Relaxed structures: P-4m2 InGaAs2(100) [zincblende (110)] on Pnma Sb2Se3(100)

2 cells of InGaAs2(100) on 1 of Sb2Se3(100), with [010] along [010]; the film is strained by −1.9% and −3.3% in the plane and +1.8% along its normal. The learned potential PET-MAD placed the film on the substrate, for up to three pairs of terminations. DFT then relaxed up to 6 Å on each side of the interface, with the rest of the substrate held and the rest of the film rigid, and the same atoms of each slab alone.

The interface (24 As, 12 Ga, 12 In, 16 Sb and 24 Se atoms), relaxed in r2SCAN+rVV10:
88
Lattice="3.9915 0 0 0 11.6356 0 0 0 64" pbc="T T F"
Se 0.994 2.22 7.432
Se 2.988 5.281 8.249
Sb 2.986 0.526 8.304
Se 0.998 10.084 9.428
Sb 0.992 4.043 9.494
Sb 2.988 7.879 10.411
Se 2.992 1.492 10.682
Se 0.994 6.416 11.513
Sb 0.993 11.212 11.757
Se 2.994 9.385 12.582
Se 0.998 3.567 13.536
Sb 2.994 5.378 14.315
Se 2.994 0.633 14.527
Se 0.998 7.304 15.417
Sb 0.998 1.996 15.697
Sb 2.994 9.64 16.417
Se 2.994 4.331 16.697
Se 0.998 11.002 17.587
Sb 0.998 6.258 17.799
Se 2.994 8.068 18.578
Se 0.998 2.251 19.533
Sb 2.994 0.44 20.312
Se 2.994 5.184 20.524
Se 0.998 10.149 21.413
Sb 0.998 3.822 21.694
Sb 2.994 7.814 22.413
Se 2.994 1.487 22.694
Se 0.998 6.451 23.583
Sb 0.998 11.196 23.795
Se 2.994 9.385 24.575
Se 0.981 3.673 25.536
Sb 2.972 5.564 26.443
Se 2.978 0.741 26.475
Se 0.981 7.292 27.587
Sb 0.982 2.298 27.731
Sb 2.978 10.247 28.098
Se 2.977 4.202 28.691
Se 0.982 11.07 29.635
Sb 0.98 6.309 30.048
Se 2.976 7.915 30.935
As 0.976 4.678 32.884
As 0.972 10.445 32.959
In 2.972 6.283 33.293
In 2.968 0.284 33.556
Ga 0.975 3.664 35.132
As 2.97 2.259 35.196
As 2.97 8.02 35.218
Ga 0.974 9.421 35.206
In 2.97 0.71 37.316
As 0.974 4.872 37.303
In 2.97 6.503 37.325
As 0.974 10.706 37.32
As 2.97 2.222 39.418
Ga 0.974 3.603 39.419
As 2.97 8.04 39.418
Ga 0.974 9.421 39.419
In 2.968 0.704 41.519
As 0.974 4.901 41.52
In 2.968 6.521 41.519
As 0.974 10.719 41.52
As 2.97 2.222 43.619
Ga 0.974 3.603 43.62
As 2.97 8.04 43.619
Ga 0.974 9.421 43.62
In 2.968 0.704 45.72
As 0.974 4.901 45.721
In 2.968 6.521 45.72
As 0.974 10.719 45.721
As 2.97 2.222 47.821
Ga 0.974 3.603 47.821
As 2.97 8.04 47.821
Ga 0.974 9.421 47.821
In 2.968 0.704 49.921
As 0.974 4.901 49.922
In 2.968 6.521 49.921
As 0.974 10.719 49.922
Ga 0.977 3.58 51.981
Ga 0.977 9.398 51.981
As 2.973 2.188 52.062
As 2.973 8.005 52.062
As 0.978 4.915 54.045
As 0.978 10.733 54.045
In 2.974 0.738 54.279
In 2.974 6.556 54.279
Ga 0.97 3.205 55.752
Ga 0.97 9.023 55.752
As 2.968 2.098 56.561
As 2.968 7.915 56.561

The strained slab of P-4m2 InGaAs2(100) [zincblende (110)] alone (24 As, 12 Ga and 12 In atoms), relaxed in r2SCAN+rVV10:
48
Lattice="3.9915 0 0 0 11.6356 0 0 0 38.4" pbc="T T F"
As 0.965 4.62 7.372
As 0.965 10.437 7.372
In 2.961 0.251 8.025
In 2.961 6.069 8.025
Ga 0.971 3.598 9.622
Ga 0.971 9.415 9.622
As 2.966 2.204 9.69
As 2.966 8.022 9.69
In 2.968 0.67 11.804
As 0.972 4.852 11.776
In 2.968 6.488 11.804
As 0.972 10.67 11.776
As 2.967 2.2 13.885
Ga 0.971 3.581 13.886
As 2.967 8.018 13.885
Ga 0.971 9.399 13.886
In 2.966 0.681 15.986
As 0.971 4.878 15.987
In 2.966 6.499 15.986
As 0.971 10.696 15.987
As 2.967 2.2 18.087
Ga 0.971 3.581 18.087
As 2.967 8.018 18.087
Ga 0.971 9.399 18.087
In 2.966 0.681 20.187
As 0.971 4.878 20.188
In 2.966 6.499 20.187
As 0.971 10.696 20.188
As 2.967 2.2 22.288
Ga 0.971 3.581 22.288
As 2.967 8.018 22.288
Ga 0.971 9.399 22.288
In 2.966 0.681 24.388
As 0.971 4.878 24.389
In 2.966 6.499 24.388
As 0.971 10.696 24.389
Ga 0.974 3.558 26.448
Ga 0.974 9.376 26.448
As 2.97 2.165 26.529
As 2.97 7.983 26.529
As 0.975 4.893 28.512
As 0.975 10.711 28.512
In 2.972 0.716 28.747
In 2.972 6.534 28.747
Ga 0.968 3.183 30.219
Ga 0.968 9.001 30.219
As 2.965 2.075 31.029
As 2.965 7.893 31.029

The interface (24 As, 12 Ga, 12 In, 16 Sb and 24 Se atoms), relaxed in r2SCAN+rVV10:
88
Lattice="3.9915 0 0 0 11.6356 0 0 0 64" pbc="T T F"
Se 0.994 2.22 7.471
Sb 2.986 0.526 8.344
Se 2.988 5.281 8.289
Sb 0.992 4.043 9.533
Se 0.998 10.084 9.467
Sb 2.988 7.879 10.45
Se 2.992 1.492 10.722
Se 0.994 6.416 11.553
Sb 0.993 11.212 11.796
Se 2.994 9.385 12.621
Se 0.998 3.567 13.575
Sb 2.994 5.378 14.355
Se 2.994 0.633 14.567
Se 0.998 7.304 15.456
Sb 0.998 1.996 15.737
Sb 2.994 9.64 16.456
Se 2.994 4.331 16.737
Se 0.998 11.002 17.626
Sb 0.998 6.258 17.838
Se 2.994 8.068 18.617
Se 0.998 2.251 19.572
Sb 2.994 0.44 20.351
Se 2.994 5.184 20.563
Se 0.998 10.149 21.453
Sb 0.998 3.822 21.733
Sb 2.994 7.814 22.453
Se 2.994 1.487 22.733
Se 0.998 6.451 23.622
Sb 0.998 11.196 23.835
Se 2.994 9.385 24.614
Se 0.996 3.755 25.654
Se 2.991 0.8 26.498
Sb 2.99 5.641 26.601
Sb 0.995 2.317 27.799
Se 0.996 7.327 27.774
Sb 2.99 10.242 28.034
Se 2.992 4.201 28.814
Se 0.994 10.978 29.616
Sb 0.997 6.211 30.229
Se 2.993 7.742 31.276
As 1 4.738 32.905
As 1.001 10.577 32.921
Ga 2.996 6.096 33.366
Ga 2.997 0.046 33.722
In 1.001 3.404 35.167
In 1.002 9.196 35.186
As 2.997 7.561 35.329
As 2.997 1.776 35.397
As 1.002 4.87 37.353
Ga 2.997 6.263 37.413
As 1.002 10.674 37.364
Ga 2.997 0.425 37.453
As 2.997 1.746 39.499
In 1.001 3.367 39.498
As 2.997 7.564 39.499
In 1.001 9.185 39.498
Ga 2.998 0.449 41.599
As 1.002 4.886 41.599
Ga 2.998 6.267 41.599
As 1.002 10.704 41.599
As 2.997 1.746 43.7
In 1.001 3.367 43.699
As 2.997 7.564 43.7
In 1.001 9.185 43.699
Ga 2.998 0.449 45.801
As 1.002 4.886 45.8
Ga 2.998 6.267 45.801
As 1.002 10.704 45.8
As 2.997 1.746 47.902
In 1.001 3.367 47.901
As 2.997 7.564 47.902
In 1.001 9.185 47.901
Ga 2.998 0.449 50.002
As 1.002 4.886 50.001
Ga 2.998 6.267 50.002
As 1.002 10.704 50.001
As 2.999 1.716 52.114
In 1.002 3.352 52.081
As 2.999 7.534 52.114
In 1.002 9.17 52.081
As 1.007 4.887 54.195
As 1.007 10.705 54.195
Ga 3.003 0.462 54.269
Ga 3.003 6.28 54.269
In 0.998 2.939 55.865
In 0.998 8.756 55.865
As 2.995 1.486 56.518
As 2.995 7.304 56.518

The strained slab of P-4m2 InGaAs2(100) [zincblende (110)] alone (24 As, 12 Ga and 12 In atoms), relaxed in r2SCAN+rVV10:
48
Lattice="3.9915 0 0 0 11.6356 0 0 0 38.4" pbc="T T F"
As 1.001 4.749 7.368
As 1.001 10.567 7.368
Ga 2.997 0.035 8.188
Ga 2.997 5.853 8.188
In 1.002 3.393 9.648
In 1.002 9.211 9.648
As 2.998 1.757 9.887
As 2.998 7.575 9.887
As 1.002 4.844 11.859
As 1.003 10.662 11.859
Ga 2.998 0.418 11.954
Ga 2.998 6.236 11.954
As 2.998 1.736 14.01
In 1.002 3.357 14.009
As 2.998 7.554 14.01
In 1.002 9.175 14.009
Ga 2.999 0.439 16.111
As 1.003 4.876 16.11
Ga 2.999 6.257 16.111
As 1.003 10.694 16.11
As 2.998 1.736 18.212
In 1.002 3.357 18.21
As 2.998 7.554 18.212
In 1.002 9.175 18.21
Ga 2.999 0.439 20.312
As 1.003 4.876 20.311
Ga 2.999 6.257 20.312
As 1.003 10.694 20.311
As 2.998 1.736 22.413
In 1.002 3.357 22.412
As 2.998 7.554 22.413
In 1.002 9.175 22.412
Ga 2.999 0.439 24.513
As 1.003 4.876 24.512
Ga 2.999 6.257 24.513
As 1.003 10.694 24.512
As 3 1.706 26.625
In 1.003 3.342 26.592
As 3 7.524 26.625
In 1.003 9.16 26.592
As 1.008 4.877 28.706
As 1.008 10.695 28.706
Ga 3.004 0.452 28.78
Ga 3.004 6.27 28.78
In 0.999 2.929 30.376
In 0.999 8.746 30.376
As 2.996 1.476 31.029
As 2.996 7.294 31.029
